Relaxed crystal structures

GaTe (R3m), relaxed in r2SCAN+rVV10:
{"group": "R3m", "cell": {"a": 4.071, "c": 25.381}, "sites": [["Ga", "3a", 0, 0, 0.0477], ["Ga", "3a", 0, 0, 0.9521], ["Te", "3a", 0, 0, 0.7638], ["Te", "3a", 0, 0, 0.5692]]}

BaGa2Te4 (P4/nbm), relaxed in r2SCAN+rVV10:
{"group": "P4/nbm", "origin": 2, "cell": {"a": 8.495, "c": 6.73}, "sites": [["Ba", "2a", 0.25, 0.25, 0], ["Ga", "2c", 0.75, 0.25, 0], ["Ga", "2d", 0.75, 0.25, 0.5], ["Te", "8m", 0.0807, 0.9193, 0.2519]]}

BaGa2Te4 (Cccm), relaxed in r2SCAN+rVV10:
{"group": "Cccm", "cell": {"a": 6.743, "b": 12.022, "c": 12.061}, "sites": [["Ba", "4a", 0, 0, 0.25], ["Ga", "8l", 0.0007, 0.2551, 0], ["Te", "8k", 0.25, 0.25, 0.1686], ["Te", "8l", 0.7567, 0.0814, 0]]}

SrGa2Te4 (I422), relaxed in r2SCAN+rVV10:
{"group": "I422", "cell": {"a": 8.256, "c": 6.684}, "sites": [["Sr", "2a", 0, 0, 0], ["Ga", "4c", 0, 0.5, 0], ["Te", "8j", 0.1747, 0.6747, 0.25]]}

LaGa3Te6 (I4/mcm), relaxed in r2SCAN+rVV10:
{"group": "I4/mcm", "cell": {"a": 8.04, "c": 20.164}, "sites": [["La", "4a", 0, 0, 0.25], ["Ga", "4b", 0, 0.5, 0.25], ["Ga", "8g", 0, 0.5, 0.0763], ["Te", "8h", 0.181, 0.681, 0], ["Te", "16l", 0.1789, 0.6789, 0.333]]}

BaGa2Te4 (Fddd), relaxed in r2SCAN+rVV10:
{"group": "Fddd", "origin": 2, "cell": {"a": 24.073, "b": 23.615, "c": 13.875}, "sites": [["Ba", "8a", 0.125, 0.125, 0.125], ["Ba", "8b", 0.125, 0.125, 0.625], ["Ba", "16e", 0.3733, 0.125, 0.125], ["Ga", "32h", 0.0006, 0.0101, 0.3775], ["Ga", "32h", 0.0006, 0.9449, 0.0807], ["Te", "32h", 0.0836, 0.0004, -0.0019], ["Te", "32h", 0.0836, -0.0005, 0.5016], ["Te", "32h", 0.0011, 0.0922, 0.2524], ["Te", "32h", 0.0014, 0.92, 0.263]]}

BaGa2Te4 (P422), relaxed in r2SCAN+rVV10:
{"group": "P422", "cell": {"a": 12.031, "c": 6.735}, "sites": [["Ba", "1a", 0, 0, 0], ["Ba", "1d", 0.5, 0.5, 0.5], ["Ba", "2e", 0.5, 0, 0], ["Ga", "4j", 0.2523, 0.2523, 0], ["Ga", "4k", 0.2473, 0.2473, 0.5], ["Te", "8p", 0.0809, 0.2501, 0.2477], ["Te", "8p", 0.4186, 0.2493, 0.2542]]}
